Relaxed surfaces of Be8S5Se3 (P3m1)

Miller indices refer to the conventional cell with roughly a = 3.5 Å, c = 23.1 Å. A slab's termination, or an adsorbate's site, needn't be the most stable one. Unless it was free, the lattice is the bulk crystal's, which may come from another functional.

A (11-20) slab (48 Be, 30 S and 18 Se atoms), relaxed in r2SCAN:
96
Lattice="6.0863 0 0 0 23.1565 0 0 0 22.6848" pbc="T T F"
Se 5 19.276 6.629
Se 1.087 22.337 6.646
Se 1.09 16.216 6.667
S 5.065 2.094 6.974
S 1.03 4.892 7.013
S 5.059 7.693 7.023
S 1.025 10.503 7.015
S 5.062 13.31 6.997
Be 5.382 17.236 7.183
Be 0.707 20.289 7.163
Be 5.38 0.141 7.252
Be 0.728 2.964 7.444
Be 0.726 14.222 7.385
Be 5.364 5.765 7.47
Be 0.721 8.578 7.472
Be 5.365 11.39 7.465
Be 1.989 17.023 8.524
Be 4.085 20.018 8.514
Be 1.997 23.064 8.549
Se 4.064 16.28 8.619
Se 2.004 19.281 8.582
Se 4.061 22.271 8.614
S 2.04 2.031 8.727
Be 4.074 2.73 8.7
Be 2.012 5.562 8.723
Be 4.074 8.386 8.725
Be 2.006 11.216 8.71
S 2.035 13.354 8.736
Be 4.074 14.017 8.683
S 4.04 4.862 8.765
S 2.046 7.69 8.772
S 4.035 10.516 8.769
Se 1.027 16.284 10.415
Se 5.04 19.284 10.41
Be 1.016 20.041 10.443
Se 1.029 22.274 10.411
S 5.07 2.021 10.471
Be 1.015 2.716 10.495
S 1.004 4.848 10.481
Be 5.067 5.558 10.506
S 5.083 7.687 10.485
Be 1.018 8.398 10.506
S 1 10.527 10.48
Be 5.06 11.231 10.504
S 5.068 13.361 10.477
Be 1.014 14.036 10.485
Be 5.057 17.054 10.454
Be 5.06 23.061 10.462
S 2.027 2.021 12.214
Be 4.058 2.716 12.19
S 4.048 4.848 12.204
Be 2.024 5.558 12.179
S 2.04 7.687 12.199
Be 4.061 8.398 12.179
S 4.043 10.527 12.204
Be 2.017 11.231 12.181
S 2.025 13.361 12.208
Be 4.057 14.036 12.2
Be 2.013 17.054 12.231
Be 4.059 20.041 12.242
Be 2.017 23.061 12.223
Se 4.07 16.284 12.27
Se 1.997 19.284 12.274
Se 4.072 22.274 12.274
S 0.997 4.862 13.919
S 5.089 7.69 13.912
S 0.992 10.516 13.916
S 5.078 13.354 13.949
S 5.083 2.031 13.957
Be 1.031 2.73 13.985
Be 5.055 5.562 13.961
Be 1.031 8.386 13.959
Be 5.049 11.216 13.974
Be 1.031 14.017 14.002
Se 1.02 16.28 14.066
Se 5.047 19.281 14.103
Se 1.018 22.271 14.071
Be 5.04 23.064 14.136
Be 5.032 17.023 14.161
Be 1.042 20.018 14.17
Be 3.771 2.964 15.24
Be 2.32 5.765 15.214
Be 3.764 8.578 15.213
Be 2.322 11.39 15.219
Be 3.77 14.222 15.3
Be 2.337 0.141 15.433
Be 2.339 17.236 15.502
Be 3.75 20.289 15.522
S 2.022 2.094 15.711
S 4.073 4.892 15.672
S 2.015 7.693 15.662
S 4.068 10.503 15.67
S 2.019 13.31 15.688
Se 4.133 16.216 16.017
Se 4.13 22.337 16.039
Se 1.957 19.276 16.056

A (10-10) slab (32 Be, 20 S and 12 Se atoms), relaxed in r2SCAN with the first 32 atoms held:
64
Lattice="3.5139 0 0 0 23.1565 0 0 0 24.0438" pbc="T T F"
S 0 2.103 9.993
Be 0 5.604 9.993
S 0 7.723 9.993
Be 0 11.225 9.993
S 0 13.345 9.993
Be 0 17.069 9.993
Se 0 19.303 9.993
Be 0 23.15 9.993
Be 1.757 2.794 11.008
S 1.757 4.913 11.008
Be 1.757 8.414 11.008
S 1.757 10.534 11.008
Be 1.757 14.022 11.008
Se 1.757 16.267 11.008
Be 1.757 20.104 11.008
Se 1.757 22.337 11.008
S 1.757 2.103 13.036
Be 1.757 5.604 13.036
S 1.757 7.723 13.036
Be 1.757 11.225 13.036
S 1.757 13.345 13.036
Be 1.757 17.069 13.036
Se 1.757 19.303 13.036
Be 1.757 23.15 13.036
Be 0 2.794 14.051
S 0 4.913 14.051
Be 0 8.414 14.051
S 0 10.534 14.051
Be 0 14.022 14.051
Se 0 16.267 14.051
Be 0 20.104 14.051
Se 0 22.337 14.051
Se 1.757 19.361 6.682
S 1.757 2.164 6.953
S 1.757 7.754 6.968
S 1.757 13.364 6.965
Be 1.757 0.247 7.333
Be 1.757 17.365 7.286
Be 1.757 5.865 7.471
Be 1.757 11.476 7.47
Be 0 19.989 7.819
Be 0 2.739 7.937
Be 0 8.354 7.944
Be 0 13.969 7.926
Se 0 16.282 7.854
Se 0 22.304 7.853
S 0 4.907 7.979
S 0 10.519 7.978
S 0 2.064 16.073
Be 0 5.539 16.102
S 0 7.713 16.071
Be 0 11.181 16.099
S 0 13.361 16.073
Be 0 16.958 16.218
Se 0 19.294 16.202
Be 0 23.042 16.201
Be 1.757 3.032 16.577
Be 1.757 8.679 16.572
Be 1.757 14.319 16.615
Be 1.757 20.393 16.759
S 1.757 4.927 17.069
S 1.757 10.572 17.069
Se 1.757 16.284 17.332
Se 1.757 22.403 17.341

A (11-21) slab (48 Be, 30 S and 18 Se atoms), relaxed in r2SCAN with the first 36 atoms held:
96
Lattice="6.0863 0 0 3.0432 23.223 0 0 0 24.2417" pbc="T T F"
S 5.072 12.908 10.233
Be 7.101 13.583 10.284
Se 7.101 15.822 10.454
Be 5.072 16.621 10.515
Se 5.072 18.849 10.684
Be 7.101 19.647 10.744
Se 7.101 21.874 10.913
Be 5.072 22.685 10.975
S 2.029 1.566 11.134
Be 4.058 2.254 11.186
S 4.058 4.367 11.347
Be 2.029 5.056 11.399
S 2.029 7.17 11.559
Be 4.058 7.858 11.612
S 4.058 9.972 11.772
Be 2.029 10.661 11.824
S 2.029 12.775 11.985
Be 4.058 13.45 12.036
Se 4.058 15.689 12.206
Be 8.115 16.488 12.266
Se 8.115 18.716 12.435
Be 4.058 19.514 12.496
Se 4.058 21.741 12.665
Be 8.115 22.552 12.727
S 5.072 1.433 12.886
Be 1.014 2.121 12.938
S 1.014 4.234 13.099
Be 5.072 4.923 13.151
S 5.072 7.037 13.311
Be 1.014 7.725 13.364
S 7.101 9.839 13.524
Be 5.072 10.528 13.576
S 5.072 12.642 13.737
Be 7.101 13.317 13.788
Se 7.101 15.556 13.958
Be 5.072 16.356 14.018
Se 7.2 16.136 6.627
Se 4.968 19.175 6.916
Se 7.178 22.197 7.145
Be 5.491 17.085 7.204
Be 6.789 20.095 7.498
S 2.017 1.852 7.652
Be 5.377 23.095 7.797
S 4.076 4.635 7.892
S 2.012 7.424 8.108
Be 3.769 2.672 8.177
S 4.079 10.214 8.309
Be 2.322 5.467 8.401
S 2.032 13.019 8.547
Be 8.013 16.721 8.48
Be 3.763 8.269 8.611
Se 4.061 16.016 8.614
Be 2.343 11.086 8.83
Be 4.074 19.727 8.837
Be 3.799 13.9 8.923
Se 8.08 19.012 8.863
Se 4.064 21.996 9.102
Be 8.081 22.764 9.087
S 5.08 1.669 9.405
Be 1.026 2.356 9.409
S 0.998 4.485 9.638
Be 5.061 5.178 9.635
Be 7.11 7.993 9.844
S 5.088 7.292 9.855
Be 5.06 10.806 10.038
S 7.086 10.097 10.065
Se 5.072 18.595 14.266
Be 7.157 19.31 14.367
Se 7.107 21.576 14.49
S 2.045 1.27 14.625
Be 5.033 22.339 14.589
Be 4.08 1.948 14.704
S 4.041 4.105 14.831
Be 2.004 4.758 14.908
S 2.048 6.913 15.048
Be 4.082 7.548 15.099
S 4.008 9.657 15.214
Be 2.066 10.426 15.194
S 2.106 12.51 15.435
Be 2.348 16.423 15.455
Be 4.17 13.319 15.553
Be 3.763 19.452 15.761
Se 4.183 15.464 15.917
Be 8.421 22.471 15.929
Be 0.73 2.076 15.975
Be 5.376 4.886 16.18
Se 8.051 18.404 16.195
S 5.069 1.182 16.379
Be 6.812 7.707 16.362
Se 4.131 21.465 16.439
S 1.031 3.978 16.57
Be 5.159 10.418 16.658
S 5.084 6.807 16.781
Be 6.9 11.891 16.792
S 7.071 9.711 16.983
S 5.044 12.301 17.255
